Relaxed surfaces of Mg2Au5Al (Pbam)

Miller indices refer to the conventional cell with roughly a = 5.7 Å, b = 11.1 Å, c = 4.4 Å. A slab's termination, or an adsorbate's site, needn't be the most stable one. Unless it was free, the lattice is the bulk crystal's, which may come from another functional.

A (201) slab with H added as an adsorbate (8 Al, 40 Au, 1 H and 16 Mg atoms), relaxed in RPBE with the first 32 atoms held:
65
Lattice="10.5781 0 0 0 11.3253 0 0 0 22.3121" pbc="T T F"
Au 5.97 1.105 5.839
Au 0.681 4.557 5.839
Au 3.203 2.674 5.91
Au 8.492 2.988 5.91
Mg 0.552 1.68 5.959
Mg 5.841 3.983 5.959
Au 8.814 0.002 6.306
Au 3.525 5.661 6.306
Al 3.595 0.098 6.36
Al 8.884 5.564 6.36
Au 8.874 8.207 6.426
Au 3.585 8.781 6.426
Au 6.319 6.774 6.49
Au 1.03 10.214 6.49
Mg 1.063 7.276 6.602
Mg 6.352 9.712 6.602
Mg 7.373 1.615 8.231
Mg 2.084 4.048 8.231
Au 2.174 1.141 8.398
Au 7.463 4.522 8.398
Au 10.082 2.667 8.479
Au 4.793 2.996 8.479
Al 4.977 5.677 8.595
Al 10.266 11.311 8.595
Au 4.992 0.014 8.81
Au 10.281 5.648 8.81
Au 5.133 8.303 8.935
Au 10.422 8.685 8.935
Mg 7.852 7.317 8.956
Mg 2.563 9.671 8.956
Au 2.519 6.765 9.064
Au 7.808 10.223 9.064
Au 8.993 1.113 10.752
Au 6.392 2.657 10.846
Au 1.128 3.018 10.849
Au 3.69 4.546 10.753
Mg 3.645 1.664 10.924
Mg 8.976 4.01 10.856
Au 1.24 0.023 11.045
Au 6.539 5.653 11.026
Al 6.527 0.019 11.2
Al 1.252 5.638 11.232
Au 1.448 8.356 11.33
Au 6.736 8.639 11.33
Au 9.375 6.806 11.418
Au 4.056 10.169 11.413
Mg 4.159 7.274 11.545
Mg 9.427 9.708 11.566
Mg 10.476 1.587 13.215
Mg 5.141 4.008 13.207
Au 5.187 1.116 13.299
Au 7.935 3.07 13.356
Au 10.476 4.548 13.385
Al 7.967 5.716 13.443
Al 2.537 11.025 13.449
Au 7.939 0.022 13.493
Au 2.763 5.707 13.466
Au 2.687 2.308 13.744
Mg 0.399 7.351 13.848
Au 5.61 6.741 13.944
Au 8.289 8.313 13.891
Mg 5.685 9.628 13.855
Au 3.088 8.559 13.954
Au 0.111 10.183 14.012
H 1.172 3.078 14.187

A (201) slab with H added as an adsorbate (8 Al, 40 Au, 1 H and 16 Mg atoms), relaxed in RPBE with the first 32 atoms held:
65
Lattice="10.5781 0 0 0 11.3253 0 0 0 22.3121" pbc="T T F"
Au 5.97 1.105 5.839
Au 0.681 4.557 5.839
Au 3.203 2.674 5.91
Au 8.492 2.988 5.91
Mg 0.552 1.68 5.959
Mg 5.841 3.983 5.959
Au 8.814 0.002 6.306
Au 3.525 5.661 6.306
Al 3.595 0.098 6.36
Al 8.884 5.564 6.36
Au 8.874 8.207 6.426
Au 3.585 8.781 6.426
Au 6.319 6.774 6.49
Au 1.03 10.214 6.49
Mg 1.063 7.276 6.602
Mg 6.352 9.712 6.602
Mg 7.373 1.615 8.231
Mg 2.084 4.048 8.231
Au 2.174 1.141 8.398
Au 7.463 4.522 8.398
Au 10.082 2.667 8.479
Au 4.793 2.996 8.479
Al 4.977 5.677 8.595
Al 10.266 11.311 8.595
Au 4.992 0.014 8.81
Au 10.281 5.648 8.81
Au 5.133 8.303 8.935
Au 10.422 8.685 8.935
Mg 7.852 7.317 8.956
Mg 2.563 9.671 8.956
Au 2.519 6.765 9.064
Au 7.808 10.223 9.064
Au 9.043 1.105 10.799
Au 6.474 2.709 10.776
Mg 8.971 4.045 10.833
Au 3.693 4.537 10.815
Mg 3.673 1.658 10.855
Au 1.067 2.987 10.874
Au 1.254 0.014 11.025
Au 6.495 5.719 11.018
Al 6.556 0.048 11.164
Al 1.234 5.631 11.188
Au 1.421 8.312 11.305
Au 6.7 8.683 11.349
Au 9.326 6.858 11.396
Au 4.071 10.268 11.521
Mg 9.419 9.732 11.629
Mg 4.128 7.319 11.659
Au 5.325 1.301 13.197
Mg 5.271 4.145 13.212
Al 2.065 10.077 13.233
Mg 0.088 1.58 13.301
Au 2.777 2.749 13.309
Au 10.455 4.606 13.296
Au 8.021 3.057 13.351
Al 8.01 5.699 13.429
Au 7.902 0.108 13.538
Au 2.634 5.632 13.502
Mg 0.428 7.419 13.856
Mg 5.655 9.727 13.868
Au 8.231 8.282 13.957
Au 5.745 6.772 14.053
Au 10.35 10.204 14.246
H 1.922 1.791 14.404
Au 3.345 8.24 14.355

A (201) slab with OH added as an adsorbate (8 Al, 40 Au, 1 H, 16 Mg and 1 O atoms), relaxed in RPBE with the first 32 atoms held:
66
Lattice="10.5781 0 0 0 11.3253 0 0 0 22.3121" pbc="T T F"
Au 5.97 1.105 5.839
Au 0.681 4.557 5.839
Au 3.203 2.674 5.91
Au 8.492 2.988 5.91
Mg 0.552 1.68 5.959
Mg 5.841 3.983 5.959
Au 8.814 0.002 6.306
Au 3.525 5.661 6.306
Al 3.595 0.098 6.36
Al 8.884 5.564 6.36
Au 8.874 8.207 6.426
Au 3.585 8.781 6.426
Au 6.319 6.774 6.49
Au 1.03 10.214 6.49
Mg 1.063 7.276 6.602
Mg 6.352 9.712 6.602
Mg 7.373 1.615 8.231
Mg 2.084 4.048 8.231
Au 2.174 1.141 8.398
Au 7.463 4.522 8.398
Au 10.082 2.667 8.479
Au 4.793 2.996 8.479
Al 4.977 5.677 8.595
Al 10.266 11.311 8.595
Au 4.992 0.014 8.81
Au 10.281 5.648 8.81
Au 5.133 8.303 8.935
Au 10.422 8.685 8.935
Mg 7.852 7.317 8.956
Mg 2.563 9.671 8.956
Au 2.519 6.765 9.064
Au 7.808 10.223 9.064
Au 3.699 4.568 10.746
Au 9.016 1.137 10.763
Mg 3.661 1.638 10.843
Au 6.527 2.759 10.804
Au 1.148 2.936 10.829
Mg 9.012 4.035 10.998
Au 6.497 5.738 10.954
Au 1.227 11.254 10.951
Al 6.515 0.039 11.132
Al 1.232 5.622 11.178
Au 1.386 8.332 11.293
Au 9.349 6.854 11.381
Au 6.722 8.688 11.374
Mg 4.142 7.313 11.559
Mg 9.442 9.754 11.672
Au 4.056 10.24 11.665
Au 5.317 1.424 13.088
Mg 10.571 1.494 13.182
Mg 5.283 4.221 13.172
Al 7.468 6.916 13.323
Au 7.915 0.178 13.388
Au 0.243 4.284 13.353
Au 2.721 2.536 13.484
Au 2.714 5.57 13.513
Au 8.067 4.473 13.65
Mg 0.223 7.185 13.843
Au 2.749 8.433 13.801
Al 2.999 11.278 13.901
Mg 5.717 9.735 14.042
Au 0.603 10.288 14.085
Au 5.125 6.919 14.235
Au 8.674 8.918 14.306
O 4.271 10.734 15.174
H 4.52 0.045 15.865

A (201) slab (8 Al, 40 Au and 16 Mg atoms), relaxed in RPBE with the first 32 atoms held:
64
Lattice="10.5781 0 0 0 11.3253 0 0 0 22.3121" pbc="T T F"
Au 5.97 1.105 5.839
Au 0.681 4.557 5.839
Au 3.203 2.674 5.91
Au 8.492 2.988 5.91
Mg 0.552 1.68 5.959
Mg 5.841 3.983 5.959
Au 8.814 0.002 6.306
Au 3.525 5.661 6.306
Al 3.595 0.098 6.36
Al 8.884 5.564 6.36
Au 8.874 8.207 6.426
Au 3.585 8.781 6.426
Au 6.319 6.774 6.49
Au 1.03 10.214 6.49
Mg 1.063 7.276 6.602
Mg 6.352 9.712 6.602
Mg 7.373 1.615 8.231
Mg 2.084 4.048 8.231
Au 2.174 1.141 8.398
Au 7.463 4.522 8.398
Au 10.082 2.667 8.479
Au 4.793 2.996 8.479
Al 4.977 5.677 8.595
Al 10.266 11.311 8.595
Au 4.992 0.014 8.81
Au 10.281 5.648 8.81
Au 5.133 8.303 8.935
Au 10.422 8.685 8.935
Mg 7.852 7.317 8.956
Mg 2.563 9.671 8.956
Au 2.519 6.765 9.064
Au 7.808 10.223 9.064
Au 8.979 1.107 10.742
Au 3.691 4.555 10.739
Mg 3.654 1.649 10.848
Mg 8.945 4.015 10.848
Au 6.372 2.655 10.888
Au 1.082 3.006 10.886
Au 6.524 5.677 11.016
Au 1.231 11.314 11.013
Al 6.529 0.014 11.21
Al 1.246 5.646 11.213
Au 1.434 8.341 11.335
Au 6.724 8.648 11.337
Au 9.351 6.813 11.414
Au 4.052 10.175 11.412
Mg 4.137 7.274 11.579
Mg 9.426 9.714 11.578
Mg 10.446 1.613 13.213
Mg 5.152 4.056 13.21
Au 5.188 1.111 13.31
Au 10.478 4.556 13.309
Au 2.645 2.539 13.382
Au 7.934 3.137 13.383
Al 7.91 5.795 13.443
Al 2.624 11.212 13.445
Au 7.982 0.009 13.497
Au 2.695 5.66 13.501
Mg 0.38 7.35 13.867
Au 8.313 8.365 13.913
Au 3.012 8.637 13.903
Mg 5.665 9.644 13.859
Au 5.534 6.775 13.986
Au 0.25 10.218 13.979

A (041) slab with H added as an adsorbate (8 Al, 40 Au, 1 H and 16 Mg atoms), relaxed in RPBE with the first 32 atoms held:
65
Lattice="5.7337 0 0 0 21.0796 0 0 0 21.9668" pbc="T T F"
Au 4.682 3.618 5.839
Au 3.918 14.158 5.839
Au 2.845 1.147 6.045
Mg 4.791 8.927 6.043
Au 0.022 11.687 6.045
Mg 3.81 19.467 6.043
Au 0.31 6.299 6.056
Au 2.557 16.839 6.056
Al 5.702 1.263 6.206
Au 3.169 6.533 6.185
Au 1.873 9.323 6.247
Al 2.899 11.802 6.206
Au 5.432 17.073 6.185
Au 0.994 19.863 6.247
Mg 1.85 3.899 6.268
Mg 1.017 14.439 6.268
Mg 4.717 5.204 8.236
Mg 3.883 15.744 8.236
Au 3.874 10.431 8.309
Au 4.727 20.971 8.309
Al 2.786 7.943 8.432
Al 0.081 18.483 8.432
Au 0.454 2.587 8.475
Au 2.413 13.126 8.475
Mg 1.916 0.169 8.627
Au 0.048 7.946 8.596
Mg 0.951 10.709 8.627
Au 2.819 18.486 8.596
Au 3.315 2.77 8.736
Au 5.286 13.309 8.736
Au 1.827 5.434 8.875
Au 1.04 15.974 8.875
Au 3.909 6.715 10.616
Au 4.716 17.287 10.604
Au 2.442 9.358 10.729
Au 0.454 19.942 10.731
Mg 4.761 1.452 10.835
Mg 3.802 11.999 10.835
Au 5.628 4.258 10.869
Au 2.917 14.773 10.856
Al 2.918 4.196 11.038
Au 5.301 9.58 10.994
Al 5.661 14.78 11.029
Au 3.325 20.09 10.996
Au 1.828 1.705 11.142
Au 0.984 12.277 11.16
Mg 1.874 17.494 11.239
Mg 1.032 6.922 11.312
Au 3.802 2.705 13.22
Mg 3.953 8.272 13.199
Au 4.699 13.489 13.225
Mg 4.688 18.792 13.22
Al 2.724 0.265 13.253
Al 5.7 11.005 13.268
Au 0.336 16.19 13.303
Au 5.695 0.449 13.409
Mg 0.871 3.255 13.398
Au 2.66 5.498 13.372
Au 2.951 11.048 13.433
Mg 1.885 13.759 13.447
Au 3.211 16.325 13.432
Au 1.14 8.739 13.573
Au 1.786 18.964 13.655
Au 5.71 6.044 13.768
H 4.084 6.21 14.393

A (041) slab with H added as an adsorbate (8 Al, 40 Au, 1 H and 16 Mg atoms), relaxed in RPBE with the first 32 atoms held:
65
Lattice="5.7337 0 0 0 21.0796 0 0 0 21.9668" pbc="T T F"
Au 4.682 3.618 5.839
Au 3.918 14.158 5.839
Au 2.845 1.147 6.045
Mg 4.791 8.927 6.043
Au 0.022 11.687 6.045
Mg 3.81 19.467 6.043
Au 0.31 6.299 6.056
Au 2.557 16.839 6.056
Al 5.702 1.263 6.206
Au 3.169 6.533 6.185
Au 1.873 9.323 6.247
Al 2.899 11.802 6.206
Au 5.432 17.073 6.185
Au 0.994 19.863 6.247
Mg 1.85 3.899 6.268
Mg 1.017 14.439 6.268
Mg 4.717 5.204 8.236
Mg 3.883 15.744 8.236
Au 3.874 10.431 8.309
Au 4.727 20.971 8.309
Al 2.786 7.943 8.432
Al 0.081 18.483 8.432
Au 0.454 2.587 8.475
Au 2.413 13.126 8.475
Mg 1.916 0.169 8.627
Au 0.048 7.946 8.596
Mg 0.951 10.709 8.627
Au 2.819 18.486 8.596
Au 3.315 2.77 8.736
Au 5.286 13.309 8.736
Au 1.827 5.434 8.875
Au 1.04 15.974 8.875
Au 3.898 6.727 10.598
Au 4.707 17.261 10.599
Au 2.422 9.387 10.728
Au 0.411 19.936 10.715
Mg 4.779 1.464 10.835
Mg 3.823 11.994 10.848
Au 5.693 4.231 10.867
Au 2.911 14.772 10.878
Al 2.931 4.21 11.026
Au 5.28 9.563 10.996
Al 5.658 14.726 11.021
Au 3.282 20.107 11.046
Au 1.851 1.704 11.207
Mg 1.008 6.957 11.245
Au 1.015 12.236 11.154
Mg 1.837 17.496 11.261
Au 3.905 2.94 13.234
Mg 3.921 8.256 13.221
Au 4.762 13.319 13.248
Mg 4.734 18.729 13.181
Al 2.937 0.426 13.282
Au 2.581 5.641 13.294
Al 0.076 10.855 13.274
Au 0.248 16.064 13.278
Au 5.439 5.833 13.446
Au 2.903 10.978 13.422
Mg 1.947 13.73 13.438
Au 5.64 0.574 13.5
Mg 0.994 3.246 13.456
Au 3.116 16.383 13.457
Au 1.09 8.495 13.637
Au 1.941 19.107 13.688
H 0.386 19.999 14.221

A (041) slab with H added as an adsorbate (8 Al, 40 Au, 1 H and 16 Mg atoms), relaxed in RPBE with the first 32 atoms held:
65
Lattice="5.7337 0 0 0 21.0796 0 0 0 21.9668" pbc="T T F"
Au 4.682 3.618 5.839
Au 3.918 14.158 5.839
Au 2.845 1.147 6.045
Mg 4.791 8.927 6.043
Au 0.022 11.687 6.045
Mg 3.81 19.467 6.043
Au 0.31 6.299 6.056
Au 2.557 16.839 6.056
Al 5.702 1.263 6.206
Au 3.169 6.533 6.185
Au 1.873 9.323 6.247
Al 2.899 11.802 6.206
Au 5.432 17.073 6.185
Au 0.994 19.863 6.247
Mg 1.85 3.899 6.268
Mg 1.017 14.439 6.268
Mg 4.717 5.204 8.236
Mg 3.883 15.744 8.236
Au 3.874 10.431 8.309
Au 4.727 20.971 8.309
Al 2.786 7.943 8.432
Al 0.081 18.483 8.432
Au 0.454 2.587 8.475
Au 2.413 13.126 8.475
Mg 1.916 0.169 8.627
Au 0.048 7.946 8.596
Mg 0.951 10.709 8.627
Au 2.819 18.486 8.596
Au 3.315 2.77 8.736
Au 5.286 13.309 8.736
Au 1.827 5.434 8.875
Au 1.04 15.974 8.875
Au 3.89 6.758 10.608
Au 4.742 17.266 10.624
Au 2.41 9.409 10.728
Mg 4.787 1.466 10.822
Au 2.931 14.728 10.824
Au 0.401 19.917 10.753
Au 5.688 4.224 10.871
Mg 3.829 11.986 10.86
Al 2.945 4.254 11.029
Au 5.273 9.554 11.005
Au 3.269 20.135 11.008
Au 1.001 12.232 11.148
Al 5.675 14.743 11.068
Au 1.876 1.752 11.171
Mg 0.997 6.958 11.245
Mg 1.911 17.507 11.252
Au 3.903 2.961 13.222
Mg 3.928 8.254 13.24
Mg 4.611 18.818 13.212
Al 2.923 0.464 13.288
Au 2.55 5.668 13.309
Al 0.104 10.847 13.279
Au 4.78 13.325 13.265
Au 0.444 16.094 13.333
Au 3.34 16.191 13.302
Au 5.665 0.552 13.386
Au 5.408 5.81 13.446
Au 2.927 10.962 13.432
Mg 1.952 13.674 13.439
Mg 0.997 3.249 13.46
Au 1.089 8.473 13.65
Au 1.764 19.277 13.652
H 0.625 17.909 14.055

A (041) slab (8 Al, 40 Au and 16 Mg atoms), relaxed in RPBE with the first 32 atoms held:
64
Lattice="5.7337 0 0 0 21.0796 0 0 0 21.9668" pbc="T T F"
Au 4.682 3.618 5.839
Au 3.918 14.158 5.839
Au 2.845 1.147 6.045
Mg 4.791 8.927 6.043
Au 0.022 11.687 6.045
Mg 3.81 19.467 6.043
Au 0.31 6.299 6.056
Au 2.557 16.839 6.056
Al 5.702 1.263 6.206
Au 3.169 6.533 6.185
Au 1.873 9.323 6.247
Al 2.899 11.802 6.206
Au 5.432 17.073 6.185
Au 0.994 19.863 6.247
Mg 1.85 3.899 6.268
Mg 1.017 14.439 6.268
Mg 4.717 5.204 8.236
Mg 3.883 15.744 8.236
Au 3.874 10.431 8.309
Au 4.727 20.971 8.309
Al 2.786 7.943 8.432
Al 0.081 18.483 8.432
Au 0.454 2.587 8.475
Au 2.413 13.126 8.475
Mg 1.916 0.169 8.627
Au 0.048 7.946 8.596
Mg 0.951 10.709 8.627
Au 2.819 18.486 8.596
Au 3.315 2.77 8.736
Au 5.286 13.309 8.736
Au 1.827 5.434 8.875
Au 1.04 15.974 8.875
Au 3.891 6.732 10.602
Au 4.71 17.274 10.602
Au 2.409 9.393 10.728
Au 0.454 19.927 10.725
Mg 4.788 1.454 10.844
Mg 3.813 11.996 10.845
Au 5.681 4.224 10.87
Au 2.922 14.762 10.862
Al 2.94 4.212 11.034
Au 5.27 9.57 10.997
Al 5.661 14.755 11.042
Au 3.33 20.109 10.997
Au 1.869 1.71 11.167
Mg 1.003 6.954 11.242
Au 0.998 12.256 11.166
Mg 1.87 17.493 11.249
Au 3.862 2.838 13.231
Mg 3.888 8.252 13.216
Au 4.738 13.382 13.233
Mg 4.696 18.791 13.225
Al 2.825 0.35 13.276
Au 2.562 5.611 13.286
Al 0.028 10.89 13.275
Au 0.328 16.159 13.291
Au 5.707 0.451 13.414
Mg 0.941 3.21 13.439
Au 5.422 5.832 13.429
Au 2.898 11 13.418
Mg 1.921 13.746 13.445
Au 3.202 16.354 13.427
Au 1.051 8.529 13.615
Au 1.8 19.069 13.618

A (041) slab with OH added as an adsorbate (8 Al, 40 Au, 1 H, 16 Mg and 1 O atoms), relaxed in RPBE with the first 32 atoms held:
66
Lattice="5.7337 0 0 0 21.0796 0 0 0 21.9668" pbc="T T F"
Au 4.682 3.618 5.839
Au 3.918 14.158 5.839
Au 2.845 1.147 6.045
Mg 4.791 8.927 6.043
Au 0.022 11.687 6.045
Mg 3.81 19.467 6.043
Au 0.31 6.299 6.056
Au 2.557 16.839 6.056
Al 5.702 1.263 6.206
Au 3.169 6.533 6.185
Au 1.873 9.323 6.247
Al 2.899 11.802 6.206
Au 5.432 17.073 6.185
Au 0.994 19.863 6.247
Mg 1.85 3.899 6.268
Mg 1.017 14.439 6.268
Mg 4.717 5.204 8.236
Mg 3.883 15.744 8.236
Au 3.874 10.431 8.309
Au 4.727 20.971 8.309
Al 2.786 7.943 8.432
Al 0.081 18.483 8.432
Au 0.454 2.587 8.475
Au 2.413 13.126 8.475
Mg 1.916 0.169 8.627
Au 0.048 7.946 8.596
Mg 0.951 10.709 8.627
Au 2.819 18.486 8.596
Au 3.315 2.77 8.736
Au 5.286 13.309 8.736
Au 1.827 5.434 8.875
Au 1.04 15.974 8.875
Au 3.932 6.722 10.6
Au 4.684 17.28 10.6
Au 2.504 9.373 10.747
Au 0.429 19.952 10.734
Mg 3.799 12.017 10.79
Mg 4.767 1.465 10.853
Au 5.687 4.24 10.884
Au 2.795 14.79 10.862
Al 2.952 4.197 11.022
Au 5.371 9.639 10.971
Al 5.649 14.77 11.001
Au 3.303 20.121 10.992
Au 1.84 1.727 11.15
Mg 1.068 6.973 11.244
Mg 1.84 17.522 11.237
Au 0.96 12.302 11.36
Au 4.369 13.633 13.081
Mg 3.94 8.229 13.201
Mg 4.614 18.814 13.222
Al 2.745 0.321 13.264
Au 3.837 2.76 13.254
Au 2.716 5.535 13.283
Au 3.208 10.92 13.314
Au 0.201 16.229 13.258
Au 5.686 0.456 13.445
Mg 0.92 3.241 13.429
Au 5.598 5.97 13.479
Au 1.057 8.808 13.542
Au 3.058 16.358 13.479
Al 0.024 11.194 13.593
Au 1.729 19.037 13.635
Mg 1.636 13.781 13.744
O 0.813 12.269 14.907
H 1.389 11.796 15.533

A (201) slab with N added as an adsorbate (8 Al, 40 Au, 16 Mg and 1 N atoms), relaxed in RPBE with the first 32 atoms held:
65
Lattice="10.5781 0 0 0 11.3253 0 0 0 22.3121" pbc="T T F"
Au 5.97 1.105 5.839
Au 0.681 4.557 5.839
Au 3.203 2.674 5.91
Au 8.492 2.988 5.91
Mg 0.552 1.68 5.959
Mg 5.841 3.983 5.959
Au 8.814 0.002 6.306
Au 3.525 5.661 6.306
Al 3.595 0.098 6.36
Al 8.884 5.564 6.36
Au 8.874 8.207 6.426
Au 3.585 8.781 6.426
Au 6.319 6.774 6.49
Au 1.03 10.214 6.49
Mg 1.063 7.276 6.602
Mg 6.352 9.712 6.602
Mg 7.373 1.615 8.231
Mg 2.084 4.048 8.231
Au 2.174 1.141 8.398
Au 7.463 4.522 8.398
Au 10.082 2.667 8.479
Au 4.793 2.996 8.479
Al 4.977 5.677 8.595
Al 10.266 11.311 8.595
Au 4.992 0.014 8.81
Au 10.281 5.648 8.81
Au 5.133 8.303 8.935
Au 10.422 8.685 8.935
Mg 7.852 7.317 8.956
Mg 2.563 9.671 8.956
Au 2.519 6.765 9.064
Au 7.808 10.223 9.064
Au 3.686 4.555 10.717
Au 9.027 1.077 10.797
Mg 3.633 1.646 10.839
Mg 8.946 4.001 10.839
Au 6.383 2.643 10.871
Au 1.042 2.961 10.926
Au 6.546 5.66 11.011
Au 1.209 11.269 11.002
Al 6.496 0.02 11.169
Al 1.243 5.649 11.187
Au 9.348 6.829 11.382
Au 1.426 8.356 11.369
Au 6.714 8.674 11.35
Au 3.999 10.192 11.425
Mg 4.165 7.261 11.497
Mg 9.388 9.703 11.682
Mg 5.256 4.113 13.213
Au 5.04 1.153 13.331
Mg 10.497 1.66 13.349
Au 2.799 2.878 13.268
Au 10.513 4.594 13.277
Au 7.963 3.108 13.392
Al 7.991 5.716 13.423
Au 7.791 0.18 13.472
Au 2.738 5.763 13.503
Al 2.736 11.177 13.577
Mg 0.358 7.369 13.846
Au 3.181 8.56 13.843
Au 5.655 6.819 13.917
Mg 5.699 9.703 13.908
Au 8.197 8.258 14.034
N 1.098 0.268 14.207
Au 10.301 10.011 14.26

A (201) slab with N added as an adsorbate (8 Al, 40 Au, 16 Mg and 1 N atoms), relaxed in RPBE with the first 32 atoms held:
65
Lattice="10.5781 0 0 0 11.3253 0 0 0 22.3121" pbc="T T F"
Au 5.97 1.105 5.839
Au 0.681 4.557 5.839
Au 3.203 2.674 5.91
Au 8.492 2.988 5.91
Mg 0.552 1.68 5.959
Mg 5.841 3.983 5.959
Au 8.814 0.002 6.306
Au 3.525 5.661 6.306
Al 3.595 0.098 6.36
Al 8.884 5.564 6.36
Au 8.874 8.207 6.426
Au 3.585 8.781 6.426
Au 6.319 6.774 6.49
Au 1.03 10.214 6.49
Mg 1.063 7.276 6.602
Mg 6.352 9.712 6.602
Mg 7.373 1.615 8.231
Mg 2.084 4.048 8.231
Au 2.174 1.141 8.398
Au 7.463 4.522 8.398
Au 10.082 2.667 8.479
Au 4.793 2.996 8.479
Al 4.977 5.677 8.595
Al 10.266 11.311 8.595
Au 4.992 0.014 8.81
Au 10.281 5.648 8.81
Au 5.133 8.303 8.935
Au 10.422 8.685 8.935
Mg 7.852 7.317 8.956
Mg 2.563 9.671 8.956
Au 2.519 6.765 9.064
Au 7.808 10.223 9.064
Au 8.996 1.108 10.729
Au 3.642 4.568 10.719
Au 1.057 2.997 10.839
Au 6.373 2.633 10.86
Mg 8.91 4.009 10.859
Au 6.451 5.641 11.003
Au 1.282 11.315 11.026
Mg 3.655 1.706 11.071
Al 1.207 5.615 11.247
Al 6.605 11.315 11.192
Au 1.386 8.305 11.306
Au 6.784 8.598 11.319
Au 9.309 6.782 11.441
Au 4.166 10.206 11.421
Mg 4.127 7.321 11.534
Mg 9.463 9.698 11.602
Mg 10.271 1.707 13.234
Mg 4.779 3.705 13.221
N 3.673 1.8 13.282
Al 2.797 0.149 13.404
Au 7.737 3.161 13.439
Au 10.26 4.688 13.394
Al 7.785 5.741 13.434
Au 5.826 0.942 13.531
Au 2.682 5.947 13.519
Au 1.947 3.176 13.669
Au 8.284 11.123 13.718
Au 2.945 8.873 13.826
Mg 0.359 7.499 13.887
Au 8.237 8.234 13.929
Mg 5.691 9.492 13.871
Au 0.456 10.406 13.938
Au 5.436 6.617 13.954

A (041) slab with N added as an adsorbate (8 Al, 40 Au, 16 Mg and 1 N atoms), relaxed in RPBE with the first 32 atoms held:
65
Lattice="5.7337 0 0 0 21.0796 0 0 0 21.9668" pbc="T T F"
Au 4.682 3.618 5.839
Au 3.918 14.158 5.839
Au 2.845 1.147 6.045
Mg 4.791 8.927 6.043
Au 0.022 11.687 6.045
Mg 3.81 19.467 6.043
Au 0.31 6.299 6.056
Au 2.557 16.839 6.056
Al 5.702 1.263 6.206
Au 3.169 6.533 6.185
Au 1.873 9.323 6.247
Al 2.899 11.802 6.206
Au 5.432 17.073 6.185
Au 0.994 19.863 6.247
Mg 1.85 3.899 6.268
Mg 1.017 14.439 6.268
Mg 4.717 5.204 8.236
Mg 3.883 15.744 8.236
Au 3.874 10.431 8.309
Au 4.727 20.971 8.309
Al 2.786 7.943 8.432
Al 0.081 18.483 8.432
Au 0.454 2.587 8.475
Au 2.413 13.126 8.475
Mg 1.916 0.169 8.627
Au 0.048 7.946 8.596
Mg 0.951 10.709 8.627
Au 2.819 18.486 8.596
Au 3.315 2.77 8.736
Au 5.286 13.309 8.736
Au 1.827 5.434 8.875
Au 1.04 15.974 8.875
Au 3.865 6.757 10.619
Au 4.7 17.266 10.6
Au 0.419 19.938 10.73
Au 5.675 4.198 10.831
Au 2.406 9.421 10.772
Mg 4.774 1.451 10.858
Mg 3.806 12.033 10.895
Au 2.82 14.773 10.884
Al 2.944 4.221 11.046
Au 5.285 9.561 11.004
Al 5.703 14.766 10.975
Au 3.294 20.141 10.989
Au 1.857 1.73 11.138
Mg 0.958 6.939 11.247
Au 0.935 12.229 11.16
Mg 1.874 17.533 11.212
Au 4.56 13.867 13.131
Mg 3.809 8.202 13.193
Mg 4.611 18.857 13.22
Al 2.749 0.347 13.274
Au 3.819 2.785 13.272
Au 2.399 5.49 13.339
Au 0.307 16.368 13.289
Au 5.207 5.561 13.393
Al 0.336 10.49 13.423
Au 5.658 0.436 13.466
Mg 0.901 3.103 13.471
Au 3.597 11.014 13.519
N 1.579 11.826 13.511
Mg 1.733 13.835 13.541
Au 3.141 16.459 13.479
Au 1.711 19.076 13.619
Au 0.984 8.034 13.804

A (041) slab with N added as an adsorbate (8 Al, 40 Au, 16 Mg and 1 N atoms), relaxed in RPBE with the first 32 atoms held:
65
Lattice="5.7337 0 0 0 21.0796 0 0 0 21.9668" pbc="T T F"
Au 4.682 3.618 5.839
Au 3.918 14.158 5.839
Au 2.845 1.147 6.045
Mg 4.791 8.927 6.043
Au 0.022 11.687 6.045
Mg 3.81 19.467 6.043
Au 0.31 6.299 6.056
Au 2.557 16.839 6.056
Al 5.702 1.263 6.206
Au 3.169 6.533 6.185
Au 1.873 9.323 6.247
Al 2.899 11.802 6.206
Au 5.432 17.073 6.185
Au 0.994 19.863 6.247
Mg 1.85 3.899 6.268
Mg 1.017 14.439 6.268
Mg 4.717 5.204 8.236
Mg 3.883 15.744 8.236
Au 3.874 10.431 8.309
Au 4.727 20.971 8.309
Al 2.786 7.943 8.432
Al 0.081 18.483 8.432
Au 0.454 2.587 8.475
Au 2.413 13.126 8.475
Mg 1.916 0.169 8.627
Au 0.048 7.946 8.596
Mg 0.951 10.709 8.627
Au 2.819 18.486 8.596
Au 3.315 2.77 8.736
Au 5.286 13.309 8.736
Au 1.827 5.434 8.875
Au 1.04 15.974 8.875
Au 3.889 6.755 10.605
Au 4.715 17.275 10.595
Au 2.422 9.402 10.735
Au 0.499 19.918 10.724
Au 2.916 14.703 10.838
Mg 4.817 1.465 10.931
Au 5.699 4.213 10.885
Mg 3.825 11.985 10.874
Al 2.925 4.265 11.012
Au 5.284 9.579 10.994
Au 3.349 20.153 10.956
Au 1.91 1.749 11.108
Au 0.999 12.242 11.143
Al 5.646 14.742 11.064
Mg 0.977 6.975 11.218
Mg 1.899 17.449 11.201
Au 3.887 3.093 13.221
Mg 3.938 8.279 13.232
Mg 4.745 18.626 13.246
Au 2.492 5.764 13.298
Al 0.107 10.86 13.278
Au 4.775 13.314 13.288
Au 0.473 16.061 13.31
Au 3.352 16.188 13.334
Al 2.733 0.708 13.414
Au 5.371 5.823 13.431
N 3.996 20.486 13.401
Au 0.241 0.45 13.545
Mg 0.983 3.228 13.463
Au 2.912 10.959 13.461
Mg 1.955 13.651 13.455
Au 1.094 8.481 13.631
Au 1.709 18.832 13.557
